Relaxed structures from a DFT study of interstitial N at the (101) twin boundary in C54 TiSi2

They can include metastable forms and reference structures, such as a clean host or a free molecule. Learned potentials proposed many of the starting structures, and made any amorphous part.

A bicrystal and its third vector (NSi112Ti56), relaxed in r2SCAN:
169
Lattice="8.228 4.885 0 -8.228 4.885 0 0 0 29.0488" pbc="T T T"
Si 2.455 2.67 0
Ti -3.071 2.872 0
Si -0.411 2.875 0
Si -6.572 5.11 0
Si 1.656 5.112 0
Si -3.704 5.317 0
Ti -1.046 5.315 0
Si 4.523 5.317 0
Ti 7.183 5.314 0
Si 2.456 7.553 0
Ti -3.069 7.757 0
Si -0.41 7.759 0
Ti 1.037 1.7 1.983
Ti -5.153 4.142 1.984
Si 0.289 4.14 2.041
Ti 3.075 4.143 1.984
Si -4.404 6.582 2.041
Ti 1.038 6.585 1.984
Si 3.824 6.582 2.042
Si 0.289 9.025 2.041
Si -1.758 1.709 2.069
Si -2.357 4.151 2.07
Si 5.871 4.151 2.07
Si -1.758 6.593 2.071
Si -0.309 0.542 4.136
Si -3.807 2.985 4.136
Ti -1.031 2.982 4.134
Si 1.757 2.956 4.102
Si 4.42 2.985 4.136
Si -5.874 5.399 4.103
Ti -3.085 5.425 4.135
Si -0.308 5.426 4.136
Si 2.356 5.398 4.103
Ti 5.143 5.426 4.134
Si 1.757 7.841 4.102
Ti -1.03 7.868 4.135
Si -2.365 1.821 6.211
Si 0.31 1.806 6.205
Si -4.426 4.249 6.205
Ti 1.028 4.245 6.185
Si 3.804 4.248 6.204
Si -1.751 4.262 6.208
Si 6.476 4.265 6.209
Ti -5.144 6.69 6.184
Si -2.363 6.706 6.211
Si 0.311 6.69 6.201
Ti 3.085 6.69 6.185
Ti 1.028 9.132 6.183
Ti -1.034 0.646 8.3
Ti -3.087 3.087 8.297
Si -0.312 3.083 8.28
Si 2.368 3.078 8.273
Ti 5.142 3.092 8.297
Si -6.476 5.522 8.273
Si -3.809 5.53 8.276
Ti -1.026 5.525 8.288
Si 1.753 5.517 8.271
Si 4.421 5.532 8.28
Si -0.31 7.973 8.269
Si 2.36 7.961 8.275
Si 0.316 4.354 10.347
Si -1.758 6.811 10.346
Si 0.304 9.236 10.337
Si -1.755 1.937 10.381
Ti 1.04 1.915 10.365
Ti -5.152 4.358 10.36
Si -2.358 4.374 10.363
Ti 3.081 4.354 10.363
Si 5.861 4.388 10.377
Si -4.414 6.799 10.358
Ti 1.036 6.797 10.351
Si 3.81 6.795 10.352
Si -0.281 0.767 12.436
Si -3.835 3.198 12.444
Si 1.755 3.198 12.443
Si -5.864 5.645 12.435
Si -0.292 5.622 12.419
Si 2.366 5.637 12.436
Ti -1.043 8.077 12.433
Si 1.764 8.078 12.42
Ti -1.06 3.194 12.509
Si 4.412 3.193 12.469
Ti -3.056 5.622 12.452
Ti 5.174 5.638 12.534
Ti 3.063 2.029 14.524
Si 0.388 2.051 14.524
Si -2.528 2.337 14.524
Ti -7.209 4.469 14.524
Si -4.497 4.483 14.525
Ti 1.037 4.484 14.524
Si 3.74 4.463 14.525
Si -1.623 4.67 14.524
Si 6.694 4.898 14.524
Si -2.534 6.926 14.524
Si 0.45 6.861 14.523
Ti 3.06 6.916 14.524
N -1.029 8.021 14.524
Ti -1.059 3.194 16.541
Ti 5.174 5.638 16.515
Si -0.281 0.766 16.612
Si -3.834 3.198 16.604
Si 1.753 3.199 16.606
Si 4.413 3.193 16.579
Si -5.864 5.645 16.614
Ti -3.057 5.622 16.597
Si -0.293 5.621 16.629
Si 2.367 5.637 16.613
Ti -1.043 8.077 16.616
Si 1.763 8.078 16.628
Si -1.755 1.937 18.667
Ti 1.039 1.916 18.684
Ti -5.152 4.358 18.688
Si -2.358 4.374 18.685
Si 0.316 4.354 18.701
Ti 3.08 4.355 18.686
Si 5.86 4.387 18.671
Si -4.415 6.8 18.69
Si -1.758 6.81 18.702
Ti 1.036 6.798 18.697
Si 3.809 6.795 18.696
Si 0.303 9.237 18.711
Ti -1.034 0.646 20.749
Ti -3.087 3.086 20.752
Si -0.312 3.082 20.769
Si 2.368 3.078 20.776
Ti 5.143 3.091 20.752
Si -6.477 5.523 20.776
Si -3.808 5.53 20.772
Ti -1.026 5.525 20.761
Si 1.752 5.517 20.777
Si 4.421 5.531 20.769
Si -0.31 7.973 20.779
Si 2.36 7.961 20.774
Si -2.366 1.82 22.838
Si 0.31 1.806 22.844
Si -4.426 4.249 22.844
Si 3.804 4.249 22.844
Si -1.75 4.262 22.84
Si 6.476 4.265 22.839
Si -2.363 6.706 22.838
Si 0.311 6.691 22.848
Ti 1.029 4.246 22.864
Ti -5.144 6.69 22.865
Ti 3.085 6.69 22.864
Ti 1.028 9.132 22.866
Si -0.309 0.542 24.912
Si -3.807 2.985 24.912
Ti -1.032 2.982 24.914
Si 1.757 2.956 24.947
Si 4.42 2.985 24.913
Si -5.874 5.399 24.946
Ti -3.085 5.425 24.914
Si -0.309 5.426 24.913
Si 2.356 5.399 24.946
Ti 5.143 5.425 24.914
Si 1.757 7.841 24.947
Ti -1.031 7.867 24.914
Si -1.757 1.708 26.979
Si 0.289 4.14 27.008
Si -2.358 4.151 26.979
Si 5.87 4.151 26.978
Si -4.405 6.583 27.009
Si -1.757 6.593 26.978
Si 3.824 6.583 27.007
Si 0.289 9.025 27.007
Ti 1.037 1.7 27.066
Ti -5.153 4.142 27.065
Ti 3.075 4.143 27.065
Ti 1.038 6.585 27.064

A bicrystal and its third vector (NSi56Ti28), relaxed in r2SCAN:
85
Lattice="8.228 0 0 0 4.885 0 0 0.0001 29.0668" pbc="T T T"
Si 1.655 0.212 0.001
Si 4.524 0.421 0.001
Ti 7.181 0.418 0.001
Si 2.454 2.654 0.001
Ti 5.158 2.861 0.001
Si 7.816 2.863 0.001
Ti 1.035 1.689 1.98
Si 3.824 1.686 2.039
Si 0.287 4.128 2.038
Ti 3.076 4.131 1.979
Si 6.469 1.698 2.068
Si 5.872 4.141 2.068
Si 2.352 0.504 4.098
Ti 5.143 0.53 4.131
Si 7.92 0.53 4.13
Si 1.758 2.947 4.096
Si 4.417 2.975 4.131
Ti 7.195 2.972 4.13
Si 0.311 1.795 6.193
Ti 3.084 1.797 6.181
Si 5.864 1.812 6.204
Ti 1.03 4.237 6.179
Si 3.803 4.24 6.195
Si 6.475 4.256 6.2
Si 1.757 0.633 8.263
Si 4.416 0.638 8.268
Ti 7.195 0.632 8.285
Si 2.362 3.075 8.268
Ti 5.143 3.081 8.293
Si 7.918 3.074 8.255
Si 3.817 1.905 10.346
Si 6.47 1.925 10.346
Si 0.315 4.345 10.315
Ti 1.045 1.909 10.356
Ti 3.077 4.35 10.365
Si 5.864 4.385 10.358
Si 2.369 0.761 12.434
Si 7.954 0.751 12.382
Si 1.764 3.2 12.425
Ti 7.176 3.202 12.442
Ti 5.187 0.741 12.493
Si 4.404 3.196 12.459
Si 6.66 0.031 14.534
Si 0.456 1.971 14.533
Ti 3.051 2.036 14.534
Si 5.63 2.23 14.534
N 7.249 3.158 14.534
Ti 0.982 4.463 14.534
Si 3.743 4.478 14.534
Ti 5.187 0.741 16.575
Si 2.369 0.761 16.635
Si 1.764 3.2 16.644
Si 4.404 3.196 16.61
Ti 7.176 3.203 16.627
Si 7.954 0.752 16.687
Ti 1.044 1.909 18.713
Si 3.817 1.905 18.723
Si 6.47 1.925 18.722
Ti 3.077 4.351 18.704
Si 5.864 4.386 18.711
Si 0.315 4.346 18.754
Si 1.756 0.634 20.805
Si 4.416 0.638 20.801
Ti 7.195 0.632 20.784
Si 2.362 3.076 20.801
Ti 5.143 3.081 20.775
Si 7.918 3.074 20.814
Si 0.311 1.796 22.876
Ti 3.084 1.797 22.888
Si 5.864 1.813 22.865
Ti 1.03 4.237 22.89
Si 3.803 4.24 22.873
Si 6.475 4.256 22.869
Ti 5.143 0.531 24.938
Si 7.92 0.531 24.939
Si 4.417 2.975 24.938
Ti 7.195 2.972 24.938
Si 2.352 0.504 24.971
Si 1.758 2.947 24.973
Si 3.824 1.686 27.029
Si 6.469 1.698 27
Si 0.287 4.129 27.03
Si 5.872 4.141 27.001
Ti 1.035 1.689 27.089
Ti 3.076 4.132 27.09
